Relaxed structures from a DFT study of the aqueous equilibrium [Ce(C2H3O2)(H2O)7]²⁺ + C2H3O2⁻ ⇌ [Ce(C2H3O2)2(H2O)6]⁺ + H2O; ligand, in any protonation state: acetate

They can include metastable forms and fragments. Learned potentials proposed many of the starting structures.

A dissolved species (4 C, 1 Ce, 18 H and 10 O atoms, charge +1, doublet), relaxed in B3LYP-D4 in a continuum of water:
33
pbc="F F F"
Ce -0.174 -0.153 -0.098
O -1.516 0.666 1.79
C -1.64 1.741 2.466
C -2.584 1.703 3.649
O -1.025 2.807 2.194
H -2.623 2.668 4.17
H -3.593 1.431 3.3
H -2.26 0.917 4.349
O 1.817 0.175 -1.529
C 2.441 -0.615 -2.309
C 3.654 -0.086 -3.04
O 2.07 -1.808 -2.517
H 4.123 0.741 -2.489
H 4.382 -0.888 -3.223
H 3.321 0.298 -4.019
O -2.242 0.914 -1.226
O 0.333 2.358 -0.01
O 1.175 -2.389 0.04
O -0.667 -1.414 -2.338
O 1.598 0.121 1.771
O -1.79 -2.073 0.607
H 1.795 -0.683 2.278
H -1.217 -2.21 -2.276
H 0.61 -3.173 0.126
H 1.272 2.565 0.104
H -2.73 0.361 -1.857
H -1.985 -2.741 -0.069
H 1.54 -2.422 -0.876
H -2.655 -1.767 0.923
H 1.366 0.79 2.435
H 0.243 -1.733 -2.552
H -2.911 1.264 -0.616
H -0.127 2.635 0.842

A dissolved species (4 C, 1 Ce, 16 H and 9 O atoms, charge +1, doublet), relaxed in B3LYP-D4 in a continuum of water:
30
pbc="F F F"
Ce -0.119 -0.119 -0.09
O 1.519 0.819 -1.861
C 0.939 1.947 -1.927
C 1.4 2.973 -2.93
O -0.055 2.198 -1.172
H 1.172 3.992 -2.588
H 0.852 2.797 -3.872
H 2.474 2.866 -3.136
O 0.252 -1.187 2.267
C -0.519 -0.357 2.836
C -0.824 -0.484 4.307
O -1.066 0.575 2.161
H -1.768 -1.045 4.413
H -0.033 -1.036 4.83
H -0.969 0.507 4.761
O -1.489 -2.343 0.134
O -0.847 -0.874 -2.489
O 1.908 1.057 1.087
O -2.597 0.59 -0.422
O 1.679 -1.939 -0.446
H -1.482 -2.968 -0.608
H -1.184 -2.852 0.902
H -1.355 -1.693 -2.602
H -0.118 -0.934 -3.127
H 2.25 0.532 1.828
H 2.66 1.174 0.486
H -3.221 0.18 0.198
H -2.955 0.406 -1.304
H 1.387 -2.856 -0.318
H 2.106 -1.925 -1.317

A dissolved species (4 C, 1 Ce, 20 H and 11 O atoms, charge +1, doublet), relaxed in B3LYP-D4 in a continuum of water:
36
pbc="F F F"
Ce -0.135 0.407 -0.751
O 1.114 1.387 1.136
C 0.921 1.682 2.362
C 2.151 1.938 3.208
O -0.222 1.769 2.884
H 1.887 2.193 4.242
H 2.79 1.041 3.199
H 2.735 2.758 2.762
O -0.247 -1.39 0.939
C -0.8 -2.536 0.968
C -0.671 -3.347 2.237
O -1.417 -3.027 -0.024
H -0.758 -2.699 3.122
H 0.335 -3.798 2.253
H -1.416 -4.152 2.277
O -0.046 0.556 -3.381
O -1.717 2.281 -1.693
O -2.447 -0.754 -1.203
O 0.224 -2.016 -1.999
O 2.314 -0.539 -0.97
O 1.418 2.438 -1.422
O -1.914 1.294 0.936
H 1.94 2.57 -0.612
H 0.025 1.461 -3.723
H -0.379 -2.551 -1.432
H -2.642 -0.867 -2.146
H -2.236 2.06 -2.482
H 2.959 0.019 -1.432
H -1.359 1.473 1.755
H 2.068 2.288 -2.127
H -2.551 0.607 1.183
H 2.145 -1.295 -1.559
H -2.364 2.378 -0.974
H 0.698 0.078 -3.78
H -2.24 -1.66 -0.866
H -0.164 -2.044 -2.886

A dissolved species (4 C, 1 Ce, 14 H and 8 O atoms, charge +1, doublet), relaxed in B3LYP-D4 in a continuum of water:
27
pbc="F F F"
Ce -0.052 -0.342 0.438
O 1.189 -0.687 -1.754
C 2.07 0.197 -1.507
C 3.094 0.551 -2.553
O 2.063 0.804 -0.389
H 3.343 -0.325 -3.167
H 3.997 0.974 -2.095
H 2.651 1.314 -3.215
O -2.396 0.641 0.684
C -2.21 1.516 -0.218
C -3.328 2.441 -0.62
O -1.084 1.588 -0.809
H -3.857 1.983 -1.473
H -2.933 3.412 -0.949
H -4.047 2.572 0.2
O -1.122 -2.407 -0.644
O 0.633 1.242 2.333
O 1.784 -1.909 1.404
O -1.096 -1.487 2.518
H -1.49 -3.089 -0.059
H -0.594 -2.885 -1.303
H 1.515 1.644 2.273
H 0.563 0.903 3.24
H 1.551 -2.848 1.483
H 2.619 -1.894 0.909
H -0.798 -2.383 2.74
H -2.065 -1.525 2.534

A dissolved species (4 C, 1 Ce, 16 H and 9 O atoms, charge +1, doublet), relaxed in B3LYP-D4 in a continuum of water:
30
pbc="F F F"
Ce 0.559 0.062 -0.173
O -0.946 -1.045 1.365
C -1.52 -0.796 2.481
C -2.31 -1.923 3.109
O -1.446 0.316 3.063
H -2.814 -1.601 4.029
H -1.625 -2.755 3.339
H -3.051 -2.301 2.388
O -1.511 1.108 -1.243
C -1.332 0.528 -2.359
C -2.266 0.798 -3.51
O -0.345 -0.26 -2.515
H -2.358 -0.088 -4.154
H -3.253 1.119 -3.151
H -1.835 1.614 -4.114
O 2.551 0.062 1.494
O 2.774 -0.416 -1.504
O -0.02 1.889 1.507
O 1.039 -2.498 -0.342
O 1.414 2.308 -1.176
H -0.555 1.382 2.19
H 2.611 0.8 2.121
H 1.968 -2.768 -0.417
H 2.374 2.449 -1.191
H 3.4 0.324 -1.545
H 0.725 2.288 1.982
H 3.437 -0.02 1.106
H 2.608 -0.655 -2.43
H 0.677 -3.016 0.395
H 1.046 3.098 -0.748

A dissolved species (4 C, 1 Ce, 18 H and 10 O atoms, charge +1, doublet), relaxed in B3LYP-D4 in a continuum of water:
33
pbc="F F F"
Ce -0.379 0.231 0.022
O 1.264 2.183 0.477
C 2.302 1.45 0.45
C 3.664 2.072 0.633
O 2.195 0.203 0.241
H 4.028 2.393 -0.358
H 4.378 1.344 1.04
H 3.606 2.959 1.277
O 0.378 -2.147 0.895
C 0.212 -2.696 -0.235
C 0.578 -4.146 -0.433
O -0.233 -2.018 -1.215
H -0.038 -4.604 -1.219
H 1.632 -4.192 -0.755
H 0.485 -4.708 0.506
O 0.635 0.527 -2.399
O -2.395 -1.067 1.183
O 0.146 0.116 2.607
O -1.945 1.846 1.423
O -0.879 2.59 -1.3
O -2.482 0.15 -1.547
H 0.401 -0.217 -2.975
H 0.164 1.297 -2.758
H -3.159 -1.204 0.602
H -2.101 -1.959 1.429
H -0.57 0.423 3.185
H 0.247 -0.829 2.804
H -2.627 1.307 1.855
H -2.435 2.503 0.904
H -0.271 3.19 -0.838
H -1.745 3.024 -1.273
H -2.402 0.719 -2.329
H -2.653 -0.738 -1.899

A dissolved species (4 C, 1 Ce, 18 H and 10 O atoms, charge +1, doublet), relaxed in B3LYP-D4 in a continuum of water:
33
pbc="F F F"
Ce 0.15 -0.312 -0.353
O 1.575 0.996 1.269
C 1.346 1.425 2.445
C 2.392 2.307 3.088
O 0.278 1.164 3.074
H 3.402 1.936 2.862
H 2.305 3.316 2.652
H 2.245 2.38 4.173
O -1.952 -1.719 -0.622
C -2.529 -0.923 -1.431
C -3.928 -1.22 -1.906
O -1.939 0.135 -1.81
H -4.633 -0.78 -1.18
H -4.11 -2.303 -1.942
H -4.117 -0.762 -2.886
O -0.193 -1.369 2.035
O -1.54 1.125 1.01
O 0.532 -1.193 -2.795
O 0.409 2.02 -1.474
O 2.696 -0.07 -1.008
O 1.154 -2.713 -0.213
H -0.123 -0.563 2.599
H -1.092 -1.706 2.174
H -1.688 2.008 0.638
H -1.039 1.267 1.849
H -0.116 -0.809 -3.407
H 1.399 -0.994 -3.181
H 1.31 2.222 -1.771
H -0.152 2.142 -2.257
H 3.177 -0.912 -1.038
H 3.01 0.377 -0.202
H 0.834 -3.184 0.573
H 0.936 -3.288 -0.964

A dissolved species (4 C, 1 Ce, 16 H and 9 O atoms, charge +1, doublet), relaxed in B3LYP-D4 in a continuum of water:
30
pbc="F F F"
Ce 0.091 0.071 -0.135
O 1.634 -1.71 -1.153
C 0.691 -2.524 -1.411
C 1 -3.858 -2.041
O -0.508 -2.228 -1.111
H 1.149 -4.592 -1.23
H 0.16 -4.203 -2.659
H 1.923 -3.811 -2.634
O -0.578 2.538 0.17
C -0.741 2.444 1.428
C -1.243 3.63 2.211
O -0.515 1.342 2.019
H -0.938 3.567 3.264
H -2.346 3.622 2.171
H -0.896 4.571 1.763
O 2.318 0.509 1.143
O -2.472 -0.248 0.272
O 1.684 1.428 -1.69
O 0.102 -1.609 1.859
O -1.107 0.566 -2.386
H 2.023 2.244 -1.288
H -2.724 -0.138 1.202
H 3.087 0.045 0.774
H -2.065 0.411 -2.367
H -0.452 -2.393 1.717
H -0.228 -1.209 2.68
H 2.474 0.936 -1.965
H 2.289 0.247 2.077
H -1.003 1.479 -2.7
H -2.806 -1.123 0.02

A dissolved species (4 C, 1 Ce, 20 H and 11 O atoms, charge +1, doublet), relaxed in B3LYP-D4 in a continuum of water:
36
pbc="F F F"
Ce 0.297 -0.261 -0.412
O 0.395 2.26 -0.265
C 1.171 3.138 0.237
C 0.668 4.566 0.263
O 2.31 2.871 0.706
H -0.227 4.618 0.904
H 0.36 4.868 -0.75
H 1.429 5.259 0.643
O -1.626 -1.636 0.504
C -1.806 -2.194 1.632
C -3.102 -2.932 1.88
O -0.933 -2.176 2.553
H -3.847 -2.717 1.104
H -3.499 -2.674 2.872
H -2.89 -4.015 1.883
O 1.971 -1.64 -1.871
O -1.103 -1.571 -2.233
O 2.678 0.3 0.358
O 0.058 0.349 2.092
O 1.239 -2.351 0.876
O 0.729 0.9 -2.738
O -1.948 1.062 -0.849
H 0.099 0.652 -3.434
H -2.322 0.975 -1.739
H 0.891 0.593 2.523
H -1.71 -2.063 -1.652
H 1.929 -2.598 -1.725
H 2.103 -2.147 1.265
H 3.349 0.144 -0.324
H 0.558 1.839 -2.561
H -1.538 1.948 -0.819
H -0.215 -0.514 2.487
H -0.6 -2.248 -2.711
H 1.886 -1.521 -2.83
H 2.643 1.297 0.498
H 0.606 -2.386 1.633

A dissolved species (4 C, 1 Ce, 14 H and 8 O atoms, charge +1, doublet), relaxed in B3LYP-D4 in a continuum of water:
27
pbc="F F F"
Ce 0.478 -0.263 -0.085
O -0.797 -2.159 1.048
C -1.679 -1.389 1.541
C -2.785 -1.946 2.398
O -1.615 -0.135 1.329
H -2.523 -1.771 3.454
H -2.906 -3.026 2.24
H -3.728 -1.418 2.198
O 0.682 2.182 0.59
C -0.068 2.6 -0.349
C -0.474 4.049 -0.404
O -0.509 1.783 -1.219
H -1.424 4.155 0.147
H -0.646 4.368 -1.441
H 0.276 4.689 0.08
O 2.278 0.272 -1.865
O 1.754 -2.471 -0.601
O -0.963 -1.118 -2.02
O 2.394 -0.2 1.604
H 2.036 -2.603 -1.52
H -1.041 -0.537 -2.793
H 3.119 -0.838 1.504
H 2.011 0.833 -2.611
H -0.754 -1.997 -2.374
H 2.819 0.657 1.772
H 2.806 -0.443 -2.255
H 1.26 -3.273 -0.367

A dissolved species (4 C, 1 Ce, 18 H and 10 O atoms, charge +1, doublet), relaxed in B3LYP-D4 in a continuum of water:
33
pbc="F F F"
Ce -0.021 0.501 -0.123
O 0.538 1.276 3.601
C 0.626 0.061 3.284
C 0.893 -0.978 4.352
O 0.494 -0.365 2.086
H 0.038 -1.672 4.398
H 1.045 -0.519 5.337
H 1.778 -1.571 4.075
O 0.013 -2.368 -2.466
C -0.265 -1.295 -3.077
C -0.567 -1.338 -4.558
O -0.333 -0.165 -2.493
H -0.19 -2.261 -5.018
H -1.662 -1.304 -4.686
H -0.147 -0.458 -5.065
O 1.774 -1.338 -0.58
O 0.029 2.605 1.381
O -0.725 2.617 -1.497
O -2.477 0.836 0.597
O 2.256 1.653 -0.535
O -1.283 -1.791 -0.086
H -2.643 1.572 1.207
H 3.039 1.092 -0.413
H -0.871 -2.227 -0.87
H -1.134 3.343 -1
H 1.931 -1.896 0.197
H -0.808 3.088 1.457
H -1.034 -2.335 0.677
H -1.329 2.44 -2.236
H -2.884 0.059 1.012
H 0.199 2.195 2.283
H 2.427 2.455 -0.016
H 1.292 -1.908 -1.224

A dissolved species (4 C, 1 Ce, 12 H and 7 O atoms, charge +1, doublet), relaxed in B3LYP-D4 in a continuum of water:
24
pbc="F F F"
Ce -0.123 0.327 0.326
O 1.452 1.462 -1.26
C 2.493 0.93 -0.755
C 3.857 1.286 -1.279
O 2.374 0.117 0.218
H 4.57 0.469 -1.104
H 3.812 1.541 -2.346
H 4.211 2.175 -0.729
O -0.576 -1.744 -0.984
C -1.725 -1.964 -0.475
C -2.54 -3.135 -0.954
O -2.184 -1.177 0.409
H -3.324 -3.395 -0.231
H -3.02 -2.851 -1.906
H -1.892 -4 -1.152
O -1.788 1.673 -1.068
O 0.368 -1.011 2.447
O -0.529 2.12 2.102
H -0.907 1.855 2.957
H -0.37 -1.196 3.051
H -2.701 1.749 -0.749
H -1.538 2.562 -1.367
H -1.019 2.916 1.837
H 1.099 -0.712 3.011

A dissolved species (4 C, 1 Ce, 18 H and 10 O atoms, charge +1, doublet), relaxed in B3LYP-D4 in a continuum of water:
33
pbc="F F F"
Ce -0.116 0.316 -0.539
O -1.172 -1.472 0.948
C -0.415 -2.443 0.628
C -0.554 -3.758 1.352
O 0.466 -2.295 -0.271
H -1.61 -3.968 1.575
H -0.018 -3.678 2.313
H -0.112 -4.581 0.775
O 1.601 0.021 1.353
C 0.967 0.726 2.197
C 1.478 0.846 3.611
O -0.116 1.3 1.865
H 1.201 1.815 4.048
H 1.001 0.054 4.213
H 2.566 0.7 3.653
O -1.188 2.819 -0.226
O 1.935 -0.463 -1.948
O -2.738 0.559 -0.608
O -0.478 1.525 -2.86
O -1.135 -1.263 -2.428
O 1.697 2.237 -0.736
H -0.84 3.05 0.65
H -0.898 3.529 -0.818
H 1.915 -0.213 -2.885
H 1.947 -1.434 -1.94
H -2.871 1.479 -0.322
H -3.175 0.009 0.061
H -0.497 0.889 -3.593
H 0.228 2.151 -3.085
H -0.87 -2.157 -2.158
H -2.105 -1.268 -2.414
H 2.495 1.936 -1.198
H 1.411 3.032 -1.213

A dissolved species with 12 outer waters (4 C, 1 Ce, 42 H and 22 O atoms, charge +1, doublet), relaxed in B3LYP-D4 in a continuum of water:
69
pbc="F F F"
Ce -0.146 0.334 -0.171
O 1.064 1.958 1.343
C 0.774 2.502 2.462
C 1.903 2.699 3.445
O -0.395 2.862 2.767
H 2.232 1.706 3.794
H 2.762 3.168 2.942
H 1.594 3.303 4.308
O -2.248 -1.173 -0.31
C -2.817 -0.578 -1.278
C -4.105 -1.122 -1.833
O -2.273 0.448 -1.789
H -4.749 -1.488 -1.022
H -3.859 -1.983 -2.478
H -4.631 -0.371 -2.436
O -0.528 -0.464 2.248
O -1.922 1.938 0.749
O 0.121 -0.855 -2.584
O 0.317 2.325 -1.732
O 2.503 0.309 -0.692
O 0.764 -2.142 0.158
H -1.076 0.025 2.911
H -0.836 -1.4 2.263
H -2.054 2.655 0.083
H -1.456 2.366 1.514
H -0.535 -0.415 -3.148
H 1.001 -0.679 -2.997
H 1.063 2.873 -1.385
H 0.517 2.17 -2.691
H 2.945 -0.341 -0.09
H 2.876 1.173 -0.458
H 0.228 -2.549 0.881
H 0.594 -2.716 -0.626
O 1.901 -1.3 3.472
H 1.082 -0.919 3.087
H 2.504 -1.385 2.703
O 0.965 1.86 -4.328
H 1.409 2.619 -4.737
H 1.676 1.203 -4.155
O 2.236 3.745 -0.395
H 1.996 3.142 0.344
H 3.168 3.561 -0.585
O -2.207 -3.929 -0.224
H -1.485 -4.023 -0.876
H -2.366 -2.956 -0.23
O -1.982 3.838 -1.271
H -2.629 3.475 -1.917
H -1.135 3.405 -1.524
O -1.925 1.006 4.081
H -1.405 1.794 3.808
H -1.643 0.818 4.989
O -0.908 -3.14 2.107
H -1.364 -3.705 1.446
H -0.305 -3.677 2.67
O 3.248 -1.654 1.015
H 3.938 -2.313 0.842
H 2.398 -2.042 0.682
O -0.041 -3.53 -2.076
H 0.567 -4.049 -2.623
H -0.054 -2.624 -2.466
O 2.619 -0.126 -3.367
H 3.309 -0.727 -3.685
H 2.781 0.016 -2.401
O 1.071 -3.928 3.835
H 1.431 -3.01 3.74
H 1.771 -4.508 3.499
O -3.659 2.422 -3.007
H -3.405 2.483 -3.94
H -3.187 1.622 -2.66

A dissolved species with 12 outer waters (4 C, 1 Ce, 42 H and 22 O atoms, charge +1, doublet), relaxed in B3LYP-D4 in a continuum of water:
69
pbc="F F F"
Ce 0.558 -0.216 -0.407
O 1.943 1.286 1.194
C 1.722 1.663 2.385
C 2.67 2.644 3.031
O 0.708 1.268 3.041
H 2.746 2.458 4.11
H 3.662 2.608 2.563
H 2.256 3.657 2.89
O -1.592 -1.649 -0.499
C -2.247 -0.895 -1.292
C -3.647 -1.277 -1.681
O -1.707 0.164 -1.723
H -4.061 -0.588 -2.427
H -4.277 -1.265 -0.777
H -3.651 -2.306 -2.07
O 0.368 -1.245 1.995
O -1.168 1.154 1.021
O 0.806 -0.878 -2.928
O 0.713 2.074 -1.601
O 3.084 -0.039 -1.037
O 1.449 -2.69 -0.593
H 0.412 -0.435 2.554
H -0.53 -1.644 2.141
H -1.331 2.021 0.574
H -0.629 1.345 1.822
H 0.724 -0.084 -3.51
H 1.686 -1.274 -3.101
H 1.561 2.529 -1.369
H 0.685 1.979 -2.583
H 3.382 -0.803 -1.579
H 3.666 -0.007 -0.264
H 1.818 -2.982 0.276
H 0.707 -3.309 -0.813
O -3.308 0.177 2.564
H -3.112 0.52 3.468
H -2.629 0.586 1.984
O 3.19 -2.269 -2.601
H 2.65 -2.687 -1.886
H 3.801 -2.942 -2.936
O -1.436 3.38 -0.523
H -0.636 3.044 -0.996
H -1.165 4.222 -0.128
O -0.39 2.428 5.195
H 0.113 2.017 4.443
H 0.14 2.248 5.986
O 2.386 -3.062 1.949
H 2.155 -3.876 2.422
H 1.664 -2.422 2.16
O -2.149 -2.283 2.12
H -2.127 -2.223 1.141
H -2.637 -1.463 2.381
O -2.797 1.112 5.134
H -2.733 0.364 5.745
H -1.921 1.571 5.199
O -0.766 -4.144 -1.306
H -1.269 -3.403 -0.905
H -0.766 -3.893 -2.26
O 0.36 1.472 -4.233
H -0.628 1.562 -4.302
H 0.741 1.849 -5.039
O -2.327 1.476 -3.993
H -2.22 1.012 -3.123
H -2.712 2.338 -3.775
O -0.834 -2.941 -3.806
H -0.267 -2.178 -3.542
H -0.392 -3.328 -4.576
O 2.969 3.15 -0.521
H 3.784 2.851 -0.952
H 2.781 2.47 0.17

A dissolved species with 12 outer waters (4 C, 1 Ce, 40 H and 21 O atoms, charge +1, doublet), relaxed in B3LYP-D4 in a continuum of water:
66
pbc="F F F"
Ce 0.031 0.865 -0.644
O 1.207 -0.94 -2.096
C 0.2 -1.697 -2.235
C 0.301 -2.971 -3.023
O -0.914 -1.349 -1.725
H 1.333 -3.342 -3.046
H -0.377 -3.733 -2.615
H -0.016 -2.754 -4.058
O -0.504 3.402 -0.274
C -0.699 3.317 0.974
C -1.279 4.464 1.751
O -0.426 2.224 1.572
H -0.741 4.586 2.703
H -2.326 4.217 1.993
H -1.255 5.395 1.172
O 2.339 0.557 0.55
O -2.527 0.91 -0.27
O 1.708 2.202 -2.1
O -0.207 -0.913 1.22
O -1.041 1.538 -2.893
H 2.654 1.949 -1.973
H -2.79 0.353 0.501
H 2.649 -0.369 0.705
H -1.314 2.488 -2.887
H 0.164 -1.773 0.865
H -1.153 -1.072 1.398
H 1.528 2.105 -3.047
H 2.291 0.98 1.447
H -1.861 1.024 -3.04
H -2.972 0.517 -1.05
O -1.752 4.17 -2.546
H -1.233 4.822 -3.04
H -1.322 4.11 -1.661
O -2.565 -2.929 -0.128
H -2.838 -2.265 0.527
H -1.961 -2.435 -0.729
O -1.725 1.026 3.677
H -1.308 1.576 2.972
H -0.987 0.45 3.969
O 0.899 -3.137 0.309
H 0.47 -3.873 0.792
H 1.822 -3.032 0.617
O 1.928 1.733 2.981
H 1.098 2.098 2.608
H 1.619 0.925 3.446
O 4.156 1.273 -1.33
H 4.893 1.852 -1.083
H 3.65 1.095 -0.499
O -3.167 -0.265 -2.733
H -3.862 -0.704 -3.244
H -2.479 -0.939 -2.541
O 3.376 -2.011 0.682
H 3.686 -1.922 -0.258
H 4.172 -2.158 1.214
O -2.953 -0.646 1.943
H -3.822 -0.951 2.242
H -2.602 -0.051 2.662
O 3.877 -1.488 -1.948
H 4.184 -0.563 -1.841
H 2.91 -1.382 -2.116
O -1.076 -4.838 1.237
H -1.318 -4.784 2.174
H -1.65 -4.171 0.785
O 0.616 -0.567 3.822
H 0.868 -1.39 4.266
H 0.39 -0.81 2.891

A dissolved species with 12 outer waters (4 C, 1 Ce, 40 H and 21 O atoms, charge +1, doublet), relaxed in B3LYP-D4 in a continuum of water:
66
pbc="F F F"
Ce 0.756 0.041 0.157
O 2.299 -1.831 -0.775
C 1.353 -2.616 -1.094
C 1.651 -3.991 -1.624
O 0.151 -2.242 -0.927
H 1.681 -4.683 -0.765
H 0.857 -4.329 -2.304
H 2.628 -4.019 -2.122
O 0.241 2.608 0.343
C -0.018 2.631 1.582
C -0.533 3.877 2.246
O 0.141 1.57 2.267
H 0.056 4.085 3.151
H -1.573 3.697 2.566
H -0.505 4.737 1.566
O 2.939 0.22 1.612
O -1.8 -0.164 0.582
O 2.445 1.309 -1.285
O 0.659 -1.636 2.081
O -0.242 0.488 -2.211
H 3.314 1.546 -0.886
H -1.996 0.047 1.527
H 3.484 -0.599 1.491
H -1.081 0.069 -2.526
H -0.14 -2.202 2.236
H 0.891 -1.225 2.935
H 2.601 0.87 -2.149
H 2.672 0.229 2.558
H -0.383 1.46 -2.302
H -2.227 -1.045 0.439
O -3.077 -2.566 0.297
H -2.838 -2.855 -0.627
H -4.044 -2.525 0.334
O -2.162 0.49 3.248
H -1.969 -0.294 3.784
H -1.293 0.937 3.131
O -0.658 3.219 -2.097
H -0.107 3.851 -2.582
H -0.311 3.205 -1.171
O -1.468 -3.281 2.399
H -2.11 -3.076 1.677
H -1.963 -3.154 3.222
O -3.799 0.901 -1.085
H -3.094 0.676 -0.438
H -3.666 1.855 -1.302
O 2.056 -0.092 -3.649
H 2.078 0.407 -4.479
H 1.154 0.061 -3.28
O 4.288 -2.077 1.026
H 3.673 -2.152 0.258
H 5.162 -1.917 0.641
O -2.639 -0.534 -3.038
H -2.923 -0.257 -3.922
H -3.177 0.001 -2.39
O -2.109 -3.104 -2.148
H -1.216 -2.902 -1.772
H -2.367 -2.257 -2.578
O 4.622 1.922 0.28
H 4.085 1.424 0.941
H 4.588 2.847 0.566
O -3.36 3.552 -1.755
H -2.393 3.517 -1.955
H -3.784 3.779 -2.596
O 1.617 0.18 4.045
H 1.845 0.431 4.952
H 1.037 0.887 3.69
